Relaxed structures from a DFT study of these cases:
- bis(ethylcyclopentadienyl)ruthenium adsorbed on a full inhibitor layer of trimethoxy(propyl)silane (bound by Si(nPr)(OMe)3 → SiC5H13O2* + CH2O* + ½ H2; 2.0 per nm²) on bare W(110)
- the reaction Ru(EtCp)2 → C14H17Ru* + H* (by C-H scission; Ru(EtCp)2 = bis(ethylcyclopentadienyl)ruthenium) at a full inhibitor layer of trimethoxy(propyl)silane (bound by Si(nPr)(OMe)3 → SiC5H13O2* + CH2O* + ½ H2; 2.0 per nm²) on bare W(110)
- the reaction Ru(EtCp)2 → Ru(EtCp)* + EtCp* (Ru(EtCp)2 = bis(ethylcyclopentadienyl)ruthenium) at a full inhibitor layer of trimethoxy(propyl)silane (bound by Si(nPr)(OMe)3 → SiC5H13O2* + CH2O* + ½ H2; 2.0 per nm²) on bare W(110)
- the reaction [CH2O]* + Ru(EtCp)2 → EtCp* + [CH2O]Ru(EtCp)* (Ru(EtCp)2 = bis(ethylcyclopentadienyl)ruthenium) at a full inhibitor layer of trimethoxy(propyl)silane (bound by Si(nPr)(OMe)3 → SiC5H13O2* + CH2O* + ½ H2; 2.0 per nm²) on bare W(110)
- bis(ethylcyclopentadienyl)ruthenium adsorbed on a full inhibitor layer of trimethoxy(propyl)silane (bound by Si(nPr)(OMe)3 → SiC5H13O2* + CH2O* + ½ H2; 2.0 per nm²), less one molecule per cell, on bare W(110)
- the reaction Ru(EtCp)2 → C14H17Ru* + H* (by C-H scission; Ru(EtCp)2 = bis(ethylcyclopentadienyl)ruthenium) at a full inhibitor layer of trimethoxy(propyl)silane (bound by Si(nPr)(OMe)3 → SiC5H13O2* + CH2O* + ½ H2; 2.0 per nm²), less one molecule per cell, on bare W(110)

They can include metastable forms and reference structures, such as a clean host or a free molecule. Learned potentials proposed many of the starting structures, and made any amorphous part.

A slab (C32H63O9RuSi3W84), relaxed in r2SCAN+rVV10 with the first 42 atoms held:
192
Lattice="12.9382 0 0 -5.9863 11.47 0 0 0 30" pbc="T T F"
W 3.862 0.273 6
W 11.586 0.819 6
W 6.373 1.365 6
W 1.159 1.912 6
W 8.883 2.458 6
W 3.669 3.004 6
W -1.545 3.55 6
W 6.179 4.096 6
W 0.965 4.643 6
W 8.69 5.189 6
W 3.476 5.735 6
W -1.738 6.281 6
W 5.986 6.827 6
W 0.772 7.374 6
W 8.497 7.92 6
W 3.283 8.466 6
W -1.931 9.012 6
W 5.793 9.558 6
W 0.579 10.104 6
W -4.635 10.651 6
W 3.09 11.197 6
W 0 0 8.235
W 7.724 0.546 8.235
W 2.51 1.092 8.235
W 10.235 1.639 8.235
W 5.021 2.185 8.235
W -0.193 2.731 8.235
W 7.531 3.277 8.235
W 2.317 3.823 8.235
W 10.042 4.37 8.235
W 4.828 4.916 8.235
W -0.386 5.462 8.235
W 7.338 6.008 8.235
W 2.124 6.554 8.235
W -3.09 7.101 8.235
W 4.635 7.647 8.235
W -0.579 8.193 8.235
W 7.145 8.739 8.235
W 1.931 9.285 8.235
W -3.283 9.832 8.235
W 4.441 10.378 8.235
W -0.772 10.924 8.235
W -4.626 10.641 10.407
W 3.872 0.271 10.478
W 11.587 0.815 10.458
W 6.376 1.364 10.474
W 1.15 1.922 10.467
W 8.876 2.47 10.477
W 3.668 2.986 10.468
W -1.545 3.546 10.505
W 6.18 4.104 10.476
W 0.953 4.647 10.463
W 8.695 5.191 10.491
W 3.484 5.728 10.469
W -1.742 6.278 10.471
W 5.974 6.834 10.466
W 0.802 7.369 10.458
W 8.492 7.905 10.477
W 3.289 8.483 10.508
W -1.926 9.004 10.462
W 5.781 9.561 10.462
W 0.589 10.109 10.482
W 3.082 11.209 10.499
W 7.718 0.518 12.631
W 7.474 3.287 12.644
W 4.849 4.932 12.597
W 2.081 6.564 12.647
W -0.555 8.175 12.56
W 7.174 8.752 12.612
W -3.311 9.833 12.618
W 6.962 11.411 12.561
W 2.461 1.064 12.656
W 10.211 1.632 12.727
W 5.006 2.148 12.688
W -0.191 2.764 12.68
W 2.364 3.74 12.672
W 10.101 4.451 12.657
W -0.329 5.431 12.721
W 7.344 6.039 12.718
W -3.063 7.186 12.713
W 4.594 7.633 12.696
W 1.94 9.306 12.737
W -0.787 10.939 12.663
W 4.462 10.405 12.789
H 3.184 5.098 13.661
O 11.674 1.936 14.33
C -1.998 8.642 14.304
O -2.091 10.084 14.277
C 11.732 0.509 14.377
O 8.543 6.566 14.415
H -0.089 0.245 14.518
C 7.416 7.393 14.485
H -0.878 8.47 14.496
C 0.777 5.989 14.698
H 1.869 6.28 14.725
H 7.682 8.484 14.652
Si 9.114 2.612 14.796
Si 2.98 2.656 14.847
O 2.54 0.988 14.887
O 7.5 3.176 14.875
O 9.885 4.134 14.862
O 4.379 7.637 14.934
Si 3.898 9.281 14.94
O 4.699 2.394 14.95
H 0.836 4.946 15.025
O 2.169 9.166 15.103
H -2.471 8.247 15.209
H 11.288 0.158 15.305
H 6.159 4.638 15.338
H 6.728 7.073 15.268
H 1.678 11.165 15.378
H 4.231 5.673 15.496
H -4.34 10.727 15.494
H 4.795 0.434 15.643
H 6.306 1.375 15.687
H -1.239 4.568 15.702
H -0.941 6.775 15.737
H 0.411 7.879 15.662
C 7.045 4.185 15.785
C 0.14 6.838 15.812
H 0.415 9.995 15.771
C 1.488 10.184 15.831
C 1.981 0.202 15.926
C 5.231 1.414 15.851
C -2.3 4.68 15.928
H 7.812 4.95 15.921
H -2.558 5.735 16.025
C 4.178 6.663 15.952
H 6.542 9.941 16.045
H 9.291 0.738 16.294
H 1.133 0.716 16.39
H 1.254 3.021 16.413
H 2.303 4.392 16.44
H 3.201 6.789 16.423
C 9.46 1.801 16.475
C 2.316 3.3 16.499
H 10.54 1.892 16.649
H 6.789 3.718 16.735
H 4.958 6.752 16.715
C 4.489 9.724 16.699
H -3.247 11.466 16.685
H 5.025 1.708 16.883
H 10.401 4.167 16.861
H 6.247 8.482 16.942
C 5.998 9.547 16.909
H 1.811 10.194 16.877
H 4.217 10.744 16.973
C 0.539 6.496 17.223
H -2.875 8.065 17.344
H 3.941 9.08 17.403
H -1.24 10.198 17.443
H 4.796 3.831 17.518
H 7.629 1.983 17.601
C 8.695 2.186 17.745
H -0.366 4.484 17.662
H 1.733 8.298 17.784
H 3.176 1.854 17.899
C 2.868 2.903 17.875
H 8.771 3.26 17.942
C 0.203 5.335 18
C 1.322 7.344 18.077
H 6.319 11.299 18.144
C 6.507 10.222 18.178
C 4.024 3.804 18.291
H 7.581 10.068 18.314
H 3.667 4.828 18.432
C -2.537 7.977 18.367
C -1.352 10.29 18.529
H 6.208 0.308 18.647
H 2.071 2.994 18.622
H -2.172 11.004 18.691
H 9.086 0.337 18.815
C 9.188 1.415 18.965
H 9.589 5.986 19.002
Ru -0.646 7.083 18.965
C -1.765 8.957 19.072
H 5.998 9.829 19.062
H 0.739 10.133 19.061
C -0.078 10.853 19.145
H 10.245 1.62 19.154
H 4.487 3.476 19.225
C -2.793 6.879 19.245
C 0.773 5.472 19.305
C 1.465 6.721 19.355
H 8.627 1.681 19.864
H 0.691 4.757 20.11
H 2.002 7.119 20.203
H -0.213 11.079 20.204
C -1.551 8.452 20.397
C -2.181 7.173 20.503
H -1.001 8.949 21.182
H -2.19 6.541 21.378

A slab (C18H45O9Si3W84), relaxed in r2SCAN+rVV10 with the first 42 atoms held:
159
Lattice="12.9382 0 0 -5.9863 11.47 0 0 0 27.5" pbc="T T F"
W 3.862 0.273 6
W 11.586 0.819 6
W 6.373 1.365 6
W 1.159 1.912 6
W 8.883 2.458 6
W 3.669 3.004 6
W -1.545 3.55 6
W 6.179 4.096 6
W 0.965 4.643 6
W 8.69 5.189 6
W 3.476 5.735 6
W -1.738 6.281 6
W 5.986 6.827 6
W 0.772 7.374 6
W 8.497 7.92 6
W 3.283 8.466 6
W -1.931 9.012 6
W 5.793 9.558 6
W 0.579 10.104 6
W -4.635 10.651 6
W 3.09 11.197 6
W 0 0 8.235
W 7.724 0.546 8.235
W 2.51 1.092 8.235
W 10.235 1.639 8.235
W 5.021 2.185 8.235
W -0.193 2.731 8.235
W 7.531 3.277 8.235
W 2.317 3.823 8.235
W 10.042 4.37 8.235
W 4.828 4.916 8.235
W -0.386 5.462 8.235
W 7.338 6.008 8.235
W 2.124 6.554 8.235
W -3.09 7.101 8.235
W 4.635 7.647 8.235
W -0.579 8.193 8.235
W 7.145 8.739 8.235
W 1.931 9.285 8.235
W -3.283 9.832 8.235
W 4.441 10.378 8.235
W -0.772 10.924 8.235
W 0.951 4.64 10.437
W 0.803 7.38 10.445
W -4.622 10.644 10.415
W 3.872 0.273 10.487
W 11.588 0.812 10.459
W 6.373 1.362 10.485
W 1.151 1.922 10.476
W 8.87 2.466 10.476
W 3.668 2.985 10.473
W -1.553 3.526 10.49
W 6.174 4.102 10.482
W 8.692 5.191 10.489
W 3.482 5.732 10.467
W -1.74 6.28 10.464
W 5.977 6.833 10.468
W 8.497 7.905 10.482
W 3.295 8.493 10.499
W -1.928 9.003 10.472
W 5.784 9.559 10.465
W 0.58 10.108 10.493
W 3.079 11.206 10.502
W 7.714 0.512 12.639
W 10.093 4.43 12.643
W 4.808 4.919 12.599
W -0.355 5.421 12.598
W 2.12 6.519 12.572
W -0.535 8.12 12.602
W 7.178 8.749 12.613
W -3.304 9.831 12.627
W 6.965 11.407 12.566
W 2.46 1.076 12.677
W 10.201 1.632 12.733
W 4.996 2.168 12.704
W -0.201 2.756 12.683
W 7.489 3.282 12.658
W 2.318 3.81 12.682
W 7.348 6.025 12.71
W -3.05 7.173 12.732
W 4.593 7.623 12.692
W 1.936 9.292 12.747
W -0.789 10.921 12.675
W 4.454 10.405 12.795
O 11.683 1.898 14.324
O -2.039 9.987 14.283
C 11.728 0.469 14.384
O 8.535 6.561 14.405
C -1.947 8.541 14.355
H -0.099 0.197 14.543
C 7.408 7.387 14.48
H -0.84 8.31 14.6
H 7.679 8.478 14.649
Si 9.214 2.694 14.816
Si 3.007 2.752 14.833
O 2.56 1.064 14.895
O 7.591 3.231 14.884
O 9.998 4.22 14.879
O 4.393 7.618 14.919
Si 3.836 9.249 14.912
O 4.722 2.437 14.963
O 2.119 9.013 15.031
H -2.466 8.179 15.248
H 11.269 0.128 15.308
H 6.249 4.703 15.316
H 6.717 7.071 15.262
H -0.954 4.457 15.416
H 4.286 5.655 15.504
H -4.288 10.792 15.521
H 4.823 0.467 15.638
H 6.328 1.415 15.702
H 2.78 6.568 15.698
H 0.29 9.671 15.686
C 7.099 4.219 15.799
C -1.956 4.703 15.788
H -2.063 5.788 15.847
C 3.87 6.623 15.791
H 1.583 10.867 15.817
C 2.015 0.278 15.942
C 5.25 1.448 15.859
C 1.343 9.803 15.932
H 7.872 4.96 16.006
H 6.434 9.845 16.055
H 1.157 0.781 16.4
H 9.217 0.85 16.364
H 1.228 3.062 16.357
H 2.196 4.493 16.355
C 9.537 1.888 16.495
C 2.268 3.406 16.46
H 10.627 1.843 16.615
H 2.777 0.094 16.705
H 6.777 3.725 16.714
C 4.36 9.719 16.681
H -2.106 4.259 16.775
H 4.15 6.864 16.821
H 5.032 1.732 16.892
C 5.86 9.513 16.927
H 4.096 10.753 16.912
H 6.07 8.442 17.017
H 1.533 9.486 16.96
H 4.778 3.897 17.448
H 3.783 9.111 17.389
H 7.822 2.261 17.75
C 8.903 2.423 17.783
C 2.818 3.058 17.849
H 3.092 2.001 17.907
H 9.041 3.505 17.874
H 6.202 11.32 18.07
C 4.013 3.924 18.227
C 6.364 10.243 18.166
H 3.708 4.967 18.34
H 7.432 10.076 18.329
H 2.032 3.198 18.599
H 9.326 0.652 18.963
C 9.47 1.734 19.02
H 10.544 1.915 19.107
H 5.831 9.913 19.062
H 4.469 3.606 19.166
H 8.994 2.091 19.936

A slab (C26H48O6RuSi2W84), relaxed in r2SCAN+rVV10 with the first 42 atoms held:
167
Lattice="12.9382 0 0 -5.9863 11.47 0 0 0 27.5" pbc="T T F"
W 3.862 0.273 6
W 11.586 0.819 6
W 6.373 1.365 6
W 1.159 1.912 6
W 8.883 2.458 6
W 3.669 3.004 6
W -1.545 3.55 6
W 6.179 4.096 6
W 0.965 4.643 6
W 8.69 5.189 6
W 3.476 5.735 6
W -1.738 6.281 6
W 5.986 6.827 6
W 0.772 7.374 6
W 8.497 7.92 6
W 3.283 8.466 6
W -1.931 9.012 6
W 5.793 9.558 6
W 0.579 10.104 6
W -4.635 10.651 6
W 3.09 11.197 6
W 0 0 8.235
W 7.724 0.546 8.235
W 2.51 1.092 8.235
W 10.235 1.639 8.235
W 5.021 2.185 8.235
W -0.193 2.731 8.235
W 7.531 3.277 8.235
W 2.317 3.823 8.235
W 10.042 4.37 8.235
W 4.828 4.916 8.235
W -0.386 5.462 8.235
W 7.338 6.008 8.235
W 2.124 6.554 8.235
W -3.09 7.101 8.235
W 4.635 7.647 8.235
W -0.579 8.193 8.235
W 7.145 8.739 8.235
W 1.931 9.285 8.235
W -3.283 9.832 8.235
W 4.441 10.378 8.235
W -0.772 10.924 8.235
W 6.365 1.356 10.449
W 1.18 1.928 10.436
W 5.999 6.823 10.445
W 3.871 0.275 10.487
W 11.585 0.828 10.464
W 8.875 2.467 10.451
W 3.68 2.997 10.479
W -1.547 3.55 10.496
W 6.182 4.107 10.492
W 0.958 4.653 10.474
W 8.695 5.211 10.457
W 3.478 5.727 10.503
W -1.739 6.279 10.487
W 0.8 7.358 10.484
W 8.492 7.916 10.48
W 3.272 8.468 10.487
W -1.937 9.003 10.469
W 5.779 9.548 10.453
W 0.575 10.104 10.478
W -4.645 10.66 10.452
W 3.087 11.184 10.476
W -5.966 11.452 12.547
W 7.707 0.547 12.602
W 7.532 3.307 12.581
W -0.559 8.134 12.608
W 7.171 8.753 12.631
W -3.315 9.839 12.645
W 2.448 1.096 12.687
W 10.202 1.577 12.726
W 5.039 2.151 12.69
W -0.159 2.694 12.655
W 2.39 3.797 12.698
W 10.036 4.37 12.65
W 4.838 4.944 12.669
W -0.385 5.423 12.745
W 7.346 6.018 12.733
W -3.078 7.174 12.708
W 4.589 7.652 12.658
W 1.91 9.295 12.71
W 4.462 10.385 12.653
W -0.785 10.924 12.656
W 2.144 6.492 12.751
O -2.037 10.076 14.275
O 8.562 6.579 14.4
C -1.971 8.64 14.352
Ru -1.574 3.424 14.506
C 7.43 7.4 14.495
H 7.975 0.443 14.623
C 10.2 0.462 14.625
C 8.878 1.122 14.62
H -0.877 8.38 14.621
H 7.7 8.503 14.639
H 0.073 5.833 14.701
H 4.261 10.837 14.829
O 2.525 1.125 14.875
O 4.837 2.19 14.855
Si 3.172 2.766 14.868
H 7.351 3.491 14.891
Si 3.545 8.038 14.884
O 2.275 9.264 14.864
H -2.532 8.302 15.223
C -0.648 5.199 15.317
O 2.585 6.708 15.297
H 6.772 7.087 15.304
H 6.215 0.806 15.449
C 11.061 1.371 15.412
H -4.868 11.202 15.398
H 4.535 0.289 15.646
C 8.915 2.216 15.581
H 0.519 9.999 15.621
C 5.22 1.13 15.739
H 12.035 1.053 15.761
H 0.818 3.597 15.794
C 1.767 0.468 15.88
C 7.791 3.134 15.862
H -2.253 6.647 15.917
H 5.368 9.195 15.973
C 1.537 9.803 15.961
C 10.208 2.303 16.112
C -0.03 4.167 16.132
C -1.553 5.887 16.215
H 6.961 2.582 16.303
H 8.926 4.921 16.28
H 2.001 10.735 16.298
H 1.16 1.191 16.433
H 0.833 7.055 16.384
C 4.545 8.612 16.409
C 1.842 6.659 16.516
H 4.081 5.129 16.573
H -3.547 11.423 16.574
C 3.155 3.199 16.728
H 5.224 3.823 16.686
C 8.12 4.337 16.722
H 5.232 1.499 16.768
H 7.244 4.982 16.825
H 1.763 5.625 16.837
H 5.536 6.719 16.779
H 1.516 9.104 16.793
H 10.495 2.906 16.965
H 3.962 9.334 16.996
H 2.205 3.59 17.088
C 4.27 4.181 17.083
H 3.308 2.257 17.271
H 2.357 7.231 17.292
C -0.497 4.296 17.444
C 5.14 7.564 17.35
C -1.443 5.353 17.492
H 7.071 8.508 17.626
H 8.426 4.025 17.724
H 9.126 6.862 17.703
H 4.354 7.139 17.98
H -2.441 7.869 18.172
C 6.242 8.135 18.234
H -0.208 3.676 18.285
C -3.064 7.026 18.482
C 4.396 4.398 18.586
C -2.218 5.779 18.702
H 5.222 5.069 18.832
H 5.868 8.971 18.832
H 6.644 7.383 18.917
H 3.477 4.826 18.998
H 10.076 4.959 19.043
H 4.573 3.449 19.099
H -3.591 7.311 19.394
H -1.516 5.953 19.526

A slab (C26H48O6RuSi2W84), relaxed in r2SCAN+rVV10 with the first 42 atoms held:
167
Lattice="12.9382 0 0 -5.9863 11.47 0 0 0 27.5" pbc="T T F"
W 3.862 0.273 6
W 11.586 0.819 6
W 6.373 1.365 6
W 1.159 1.912 6
W 8.883 2.458 6
W 3.669 3.004 6
W -1.545 3.55 6
W 6.179 4.096 6
W 0.965 4.643 6
W 8.69 5.189 6
W 3.476 5.735 6
W -1.738 6.281 6
W 5.986 6.827 6
W 0.772 7.374 6
W 8.497 7.92 6
W 3.283 8.466 6
W -1.931 9.012 6
W 5.793 9.558 6
W 0.579 10.104 6
W -4.635 10.651 6
W 3.09 11.197 6
W 0 0 8.235
W 7.724 0.546 8.235
W 2.51 1.092 8.235
W 10.235 1.639 8.235
W 5.021 2.185 8.235
W -0.193 2.731 8.235
W 7.531 3.277 8.235
W 2.317 3.823 8.235
W 10.042 4.37 8.235
W 4.828 4.916 8.235
W -0.386 5.462 8.235
W 7.338 6.008 8.235
W 2.124 6.554 8.235
W -3.09 7.101 8.235
W 4.635 7.647 8.235
W -0.579 8.193 8.235
W 7.145 8.739 8.235
W 1.931 9.285 8.235
W -3.283 9.832 8.235
W 4.441 10.378 8.235
W -0.772 10.924 8.235
W 6.368 1.354 10.45
W 1.181 1.926 10.436
W 3.871 0.275 10.488
W 11.586 0.829 10.466
W 8.877 2.467 10.454
W 3.68 2.994 10.477
W -1.547 3.55 10.5
W 6.183 4.106 10.493
W 0.954 4.648 10.464
W 8.693 5.211 10.459
W 3.479 5.727 10.497
W -1.742 6.279 10.488
W 5.995 6.824 10.452
W 0.798 7.361 10.474
W 8.489 7.915 10.48
W 3.278 8.472 10.485
W -1.939 9.004 10.469
W 5.777 9.545 10.457
W 0.576 10.106 10.476
W -4.646 10.66 10.454
W 3.089 11.187 10.479
W -5.965 11.453 12.547
W 7.717 0.545 12.61
W 7.536 3.305 12.581
W -0.56 8.137 12.599
W 7.163 8.749 12.629
W -3.315 9.841 12.648
W 2.447 1.1 12.696
W 10.206 1.58 12.741
W 5.043 2.146 12.687
W -0.154 2.698 12.656
W 2.389 3.796 12.688
W 10.039 4.369 12.661
W 4.836 4.942 12.671
W -0.376 5.426 12.745
W 7.342 6.016 12.734
W 2.143 6.499 12.686
W -3.085 7.175 12.706
W 4.57 7.648 12.691
W 1.916 9.29 12.71
W 4.461 10.38 12.652
W -0.781 10.926 12.656
C -1.985 8.646 14.341
O -2.033 10.084 14.272
O 8.554 6.581 14.401
Ru -1.55 3.459 14.513
C 7.42 7.4 14.496
C 10.235 0.451 14.625
H -0.891 8.376 14.595
H 7.689 8.504 14.638
H 8.018 0.392 14.675
C 8.903 1.086 14.665
H 0.14 5.877 14.686
O 4.853 2.199 14.84
H 4.321 10.826 14.825
O 2.533 1.16 14.89
Si 3.196 2.794 14.863
O 2.251 9.259 14.857
H 7.31 3.366 14.991
Si 3.502 8.002 14.955
H -2.537 8.312 15.22
C -0.582 5.238 15.299
H 6.765 7.088 15.307
C 11.106 1.377 15.379
H 6.254 0.868 15.482
H 0.615 10.305 15.482
H -4.805 11.202 15.464
H 4.583 0.287 15.614
C 8.952 2.181 15.625
O 2.588 6.742 15.58
H 12.097 1.075 15.69
C 5.237 1.151 15.734
H 0.901 3.656 15.778
C 1.813 0.499 15.92
C 7.822 3.079 15.945
H -2.216 6.658 15.894
H 5.398 9.231 15.889
C 1.275 9.527 15.861
C 10.259 2.292 16.113
C 0.052 4.221 16.117
H 0.679 8.636 16.067
H 8.944 4.905 16.228
C -1.504 5.912 16.195
C 4.581 8.688 16.382
H 1.19 1.213 16.468
H 7.048 2.521 16.477
H 4.238 5.16 16.528
H 2.51 0.021 16.615
H 5.319 3.802 16.57
C 3.223 3.279 16.71
C 8.173 4.325 16.734
H 5.198 1.515 16.764
H 0.926 6.657 16.817
H 5.578 6.818 16.836
H 1.771 9.861 16.777
H 7.292 4.958 16.854
C 2.013 6.709 16.884
H 4.021 9.454 16.938
H 10.563 2.893 16.961
C 4.406 4.199 17.019
H 2.304 3.746 17.06
H 3.32 2.348 17.285
C -0.426 4.335 17.424
H 2.365 5.821 17.41
C 5.188 7.69 17.37
C -1.392 5.376 17.471
H 2.291 7.59 17.47
H 7.123 8.649 17.564
H 8.534 4.063 17.731
H 9.138 6.831 17.697
H 4.414 7.295 18.033
H -2.441 7.875 18.121
C 6.304 8.307 18.204
H -0.126 3.722 18.266
C 4.628 4.388 18.515
C -3.04 7.024 18.458
H 5.47 5.055 18.718
C -2.163 5.8 18.684
H 5.938 9.173 18.763
H 6.718 7.592 18.92
H 4.838 3.43 18.999
H 3.743 4.81 18.999
H 10.156 4.97 19.045
H -3.553 7.317 19.375
H -1.454 6.003 19.496

A slab (C26H48O6RuSi2W84), relaxed in r2SCAN+rVV10 with the first 42 atoms held:
167
Lattice="12.9382 0 0 -5.9863 11.47 0 0 0 27.5" pbc="T T F"
W 3.862 0.273 6
W 11.586 0.819 6
W 6.373 1.365 6
W 1.159 1.912 6
W 8.883 2.458 6
W 3.669 3.004 6
W -1.545 3.55 6
W 6.179 4.096 6
W 0.965 4.643 6
W 8.69 5.189 6
W 3.476 5.735 6
W -1.738 6.281 6
W 5.986 6.827 6
W 0.772 7.374 6
W 8.497 7.92 6
W 3.283 8.466 6
W -1.931 9.012 6
W 5.793 9.558 6
W 0.579 10.104 6
W -4.635 10.651 6
W 3.09 11.197 6
W 0 0 8.235
W 7.724 0.546 8.235
W 2.51 1.092 8.235
W 10.235 1.639 8.235
W 5.021 2.185 8.235
W -0.193 2.731 8.235
W 7.531 3.277 8.235
W 2.317 3.823 8.235
W 10.042 4.37 8.235
W 4.828 4.916 8.235
W -0.386 5.462 8.235
W 7.338 6.008 8.235
W 2.124 6.554 8.235
W -3.09 7.101 8.235
W 4.635 7.647 8.235
W -0.579 8.193 8.235
W 7.145 8.739 8.235
W 1.931 9.285 8.235
W -3.283 9.832 8.235
W 4.441 10.378 8.235
W -0.772 10.924 8.235
W 6.359 1.355 10.449
W 6.006 6.823 10.442
W -4.651 10.663 10.448
W 3.864 0.271 10.479
W 11.581 0.831 10.476
W 1.163 1.932 10.466
W 8.882 2.462 10.473
W 3.68 2.989 10.466
W -1.545 3.548 10.53
W 6.186 4.105 10.491
W 0.965 4.649 10.459
W 8.705 5.203 10.48
W 3.488 5.73 10.492
W -1.751 6.281 10.468
W 0.803 7.359 10.465
W 8.491 7.917 10.478
W 3.276 8.467 10.476
W -1.939 9.004 10.464
W 5.781 9.549 10.453
W 0.573 10.103 10.469
W 3.092 11.191 10.472
W 0 0.006 12.571
W 7.693 0.548 12.587
W 7.535 3.309 12.59
W -0.556 8.133 12.595
W 7.175 8.772 12.621
W -3.322 9.832 12.636
W 4.456 10.396 12.647
W 2.445 1.082 12.672
W 5.024 2.142 12.674
W -0.228 2.687 12.703
W 2.403 3.775 12.687
W 10.043 4.358 12.698
W 4.854 4.937 12.651
W -0.389 5.477 12.716
W 7.358 6.014 12.731
W 2.166 6.516 12.724
W -3.065 7.165 12.701
W 4.599 7.656 12.653
W 1.905 9.291 12.684
W -0.805 10.916 12.655
W 10.213 1.589 12.781
H 1.357 5.078 13.636
C -1.954 8.563 14.349
O -2.05 10.001 14.281
O 8.524 6.605 14.413
C 8.832 1.074 14.477
C 7.396 7.433 14.477
C 10.101 0.306 14.604
H 7.898 0.4 14.551
H -0.85 8.329 14.602
H 7.673 8.536 14.623
C -0.757 4.903 14.741
H 3.984 10.67 14.72
Si 3.165 2.716 14.838
H 7.14 3.205 14.813
O 2.505 1.071 14.856
O 4.81 2.142 14.884
Si 3.539 8.036 14.863
O 2.221 9.211 14.853
Ru 10.939 3.105 15.097
H 0.905 3.451 15.069
O 2.573 6.673 15.179
H -2.485 8.193 15.23
H 6.722 7.131 15.277
H -4.821 11.081 15.347
C -0.009 3.881 15.444
H 6.112 0.682 15.472
C 8.879 2.165 15.497
H -2.529 6.063 15.486
H 4.406 0.246 15.653
C 10.84 0.984 15.703
C -1.783 5.308 15.678
H 0.486 9.945 15.655
C 1.532 0.558 15.754
C 5.13 1.051 15.758
H 0.693 1.251 15.848
C 7.666 2.986 15.772
H 0.684 7.098 15.944
H 5.324 9.163 16.026
C 1.521 9.773 15.958
H 8.611 4.891 16.099
H 11.711 0.533 16.161
C 1.614 6.595 16.227
H 6.943 2.362 16.299
H 1.981 10.722 16.252
C 9.926 1.838 16.411
H 1.394 5.547 16.411
C 4.484 8.582 16.43
C 7.822 4.284 16.534
H 6.894 4.857 16.489
H 4.012 5.06 16.572
H 1.99 0.382 16.732
C 3.005 3.171 16.684
C -0.574 3.68 16.729
H 5.412 6.651 16.736
H 5.151 1.41 16.792
H 1.545 9.098 16.813
H 2.032 3.593 16.932
H 5.081 3.713 16.855
C -1.634 4.614 16.905
H 3.903 9.296 17.029
C 4.106 4.126 17.131
H 2.018 7.039 17.143
H 3.081 2.237 17.257
C 5.036 7.484 17.338
H 10.01 2.164 17.441
H -0.224 2.989 17.486
H 9.234 6.436 17.537
H 8.034 4.1 17.59
H 6.993 8.347 17.665
H 4.225 7.061 17.938
H -2.158 7.053 18.122
C -2.319 4.895 18.208
C -2.925 6.292 18.287
C 6.149 7.977 18.255
H 9.853 4.143 18.418
C 4.083 4.395 18.63
H 3.153 4.888 18.928
H 4.915 5.033 18.94
H 6.521 7.182 18.906
H 5.802 8.799 18.886
H -1.574 4.777 19.002
H 4.153 3.459 19.192
H -3.371 6.466 19.268
